Relaxed crystal structures

Re5B7 (P63/mmc), relaxed in r2SCAN:
{"group": "P6_3/mmc", "cell": {"a": 2.936, "c": 31.44}, "sites": [["Re", "4f", "1/3", "2/3", 0.0438], ["Re", "4e", 0, 0, 0.1614], ["Re", "2d", "2/3", "1/3", 0.25], ["B", "2a", 0, 0, 0], ["B", "4e", 0, 0, 0.092], ["B", "4f", "1/3", "2/3", 0.1133], ["B", "4f", "1/3", "2/3", 0.2054]]}

Re5B7 (P-6m2), no spin, relaxed in r2SCAN:
{"group": "P-6m2", "cell": {"a": 2.899, "c": 16.202}, "sites": [["Re", "1a", 0, 0, 0], ["Re", "2g", 0, 0, 0.18], ["Re", "2h", "1/3", "2/3", 0.41], ["B", "2h", "1/3", "2/3", 0.0898], ["B", "2h", "1/3", "2/3", 0.273], ["B", "2g", 0, 0, 0.3169], ["B", "1b", 0, 0, 0.5]]}

W3Re2B4C3 (P3m1), relaxed in r2SCAN:
{"group": "P3m1", "cell": {"a": 2.907, "c": 31.981}, "sites": [["Re", "1b", "1/3", "2/3", 0], ["B", "1a", 0, 0, 0.0465], ["B", "1b", "1/3", "2/3", 0.069], ["Re", "1a", 0, 0, 0.1166], ["B", "1b", "1/3", "2/3", 0.1631], ["B", "1a", 0, 0, 0.1863], ["Re", "1b", "1/3", "2/3", 0.2327], ["B", "1a", 0, 0, 0.2801], ["B", "1b", "1/3", "2/3", 0.3025], ["Re", "1a", 0, 0, 0.3491], ["C", "1b", "1/3", "2/3", 0.3918], ["W", "1a", 0, 0, 0.4372], ["C", "1b", "1/3", "2/3", 0.4811], ["W", "1a", 0, 0, 0.5259], ["C", "1b", "1/3", "2/3", 0.57], ["W", "1a", 0, 0, 0.6146], ["C", "1b", "1/3", "2/3", 0.6589], ["W", "1a", 0, 0, 0.7033], ["C", "1b", "1/3", "2/3", 0.7478], ["W", "1a", 0, 0, 0.792], ["C", "1b", "1/3", "2/3", 0.8367], ["W", "1a", 0, 0, 0.8808], ["B", "1b", "1/3", "2/3", 0.9312], ["B", "1a", 0, 0, 0.9514]]}

NiB4N4 (Pmm2), relaxed in r2SCAN:
{"group": "Pmm2", "cell": {"a": 2.541, "b": 2.551, "c": 35.812}, "sites": [["B", "1a", 0, 0, 0], ["N", "1c", 0.5, 0, 0.0262], ["B", "1d", 0.5, 0.5, 0.0517], ["N", "1b", 0, 0.5, 0.0767], ["B", "1a", 0, 0, 0.1021], ["N", "1c", 0.5, 0, 0.1272], ["B", "1d", 0.5, 0.5, 0.1526], ["N", "1b", 0, 0.5, 0.1777], ["B", "1a", 0, 0, 0.203], ["N", "1c", 0.5, 0, 0.2281], ["B", "1d", 0.5, 0.5, 0.2535], ["N", "1b", 0, 0.5, 0.2786], ["B", "1a", 0, 0, 0.3039], ["N", "1c", 0.5, 0, 0.329], ["B", "1d", 0.5, 0.5, 0.3544], ["N", "1b", 0, 0.5, 0.3795], ["B", "1a", 0, 0, 0.4048], ["N", "1c", 0.5, 0, 0.43], ["B", "1d", 0.5, 0.5, 0.4553], ["N", "1b", 0, 0.5, 0.4804], ["B", "1a", 0, 0, 0.5058], ["N", "1c", 0.5, 0, 0.5309], ["B", "1d", 0.5, 0.5, 0.5562], ["N", "1b", 0, 0.5, 0.5813], ["B", "1a", 0, 0, 0.6067], ["N", "1c", 0.5, 0, 0.6318], ["B", "1d", 0.5, 0.5, 0.6571], ["N", "1b", 0, 0.5, 0.6822], ["B", "1a", 0, 0, 0.7076], ["N", "1c", 0.5, 0, 0.7326], ["B", "1d", 0.5, 0.5, 0.7584], ["N", "1b", 0, 0.5, 0.7822], ["Ni", "1a", 0, 0, 0.8195], ["Ni", "1d", 0.5, 0.5, 0.8688], ["Ni", "1a", 0, 0, 0.9144], ["Ni", "1d", 0.5, 0.5, 0.9625]]}

W3Re2B4C3 (P3m1), relaxed in r2SCAN:
{"group": "P3m1", "cell": {"a": 2.908, "c": 63.917}, "sites": [["Re", "1b", "1/3", "2/3", 0], ["B", "1a", 0, 0, 0.0233], ["B", "1b", "1/3", "2/3", 0.0346], ["Re", "1a", 0, 0, 0.0583], ["B", "1b", "1/3", "2/3", 0.0818], ["B", "1a", 0, 0, 0.0932], ["Re", "1b", "1/3", "2/3", 0.1165], ["B", "1a", 0, 0, 0.1402], ["B", "1b", "1/3", "2/3", 0.1514], ["Re", "1a", 0, 0, 0.1749], ["B", "1b", "1/3", "2/3", 0.1985], ["B", "1a", 0, 0, 0.2097], ["Re", "1b", "1/3", "2/3", 0.2333], ["B", "1a", 0, 0, 0.2567], ["B", "1b", "1/3", "2/3", 0.2679], ["Re", "1a", 0, 0, 0.2916], ["B", "1b", "1/3", "2/3", 0.315], ["B", "1a", 0, 0, 0.3264], ["Re", "1b", "1/3", "2/3", 0.3498], ["B", "1a", 0, 0, 0.3734], ["B", "1b", "1/3", "2/3", 0.3847], ["Re", "1a", 0, 0, 0.408], ["C", "1b", "1/3", "2/3", 0.4294], ["W", "1a", 0, 0, 0.4521], ["C", "1b", "1/3", "2/3", 0.4741], ["W", "1a", 0, 0, 0.4965], ["C", "1b", "1/3", "2/3", 0.5185], ["W", "1a", 0, 0, 0.5408], ["C", "1b", "1/3", "2/3", 0.5629], ["W", "1a", 0, 0, 0.5852], ["C", "1b", "1/3", "2/3", 0.6074], ["W", "1a", 0, 0, 0.6296], ["C", "1b", "1/3", "2/3", 0.6518], ["W", "1a", 0, 0, 0.674], ["C", "1b", "1/3", "2/3", 0.6962], ["W", "1a", 0, 0, 0.7183], ["C", "1b", "1/3", "2/3", 0.7405], ["W", "1a", 0, 0, 0.7627], ["C", "1b", "1/3", "2/3", 0.7849], ["W", "1a", 0, 0, 0.8071], ["C", "1b", "1/3", "2/3", 0.8293], ["W", "1a", 0, 0, 0.8515], ["C", "1b", "1/3", "2/3", 0.8738], ["W", "1a", 0, 0, 0.8959], ["C", "1b", "1/3", "2/3", 0.9182], ["W", "1a", 0, 0, 0.9404], ["B", "1b", "1/3", "2/3", 0.9656], ["B", "1a", 0, 0, 0.9757]]}

W3Re2B4C3 (R3m), relaxed in r2SCAN:
{"group": "R3m", "cell": {"a": 2.921, "c": 94.318}, "sites": [["Re", "3a", 0, 0, 0.3333], ["B", "3a", 0, 0, 0.0157], ["B", "3a", 0, 0, 0.3566], ["Re", "3a", 0, 0, 0.0391], ["B", "3a", 0, 0, 0.3883], ["B", "3a", 0, 0, 0.0627], ["Re", "3a", 0, 0, 0.4118], ["B", "3a", 0, 0, 0.0945], ["B", "3a", 0, 0, 0.4354], ["Re", "3a", 0, 0, 0.1179], ["C", "3a", 0, 0, 0.4657], ["W", "3a", 0, 0, 0.1477], ["C", "3a", 0, 0, 0.4959], ["W", "3a", 0, 0, 0.1778], ["C", "3a", 0, 0, 0.526], ["W", "3a", 0, 0, 0.2078], ["C", "3a", 0, 0, 0.5561], ["W", "3a", 0, 0, 0.2378], ["C", "3a", 0, 0, 0.5862], ["W", "3a", 0, 0, 0.2679], ["C", "3a", 0, 0, 0.6161], ["W", "3a", 0, 0, 0.2977], ["B", "3a", 0, 0, 0.6477], ["B", "3a", 0, 0, 0.983]]}
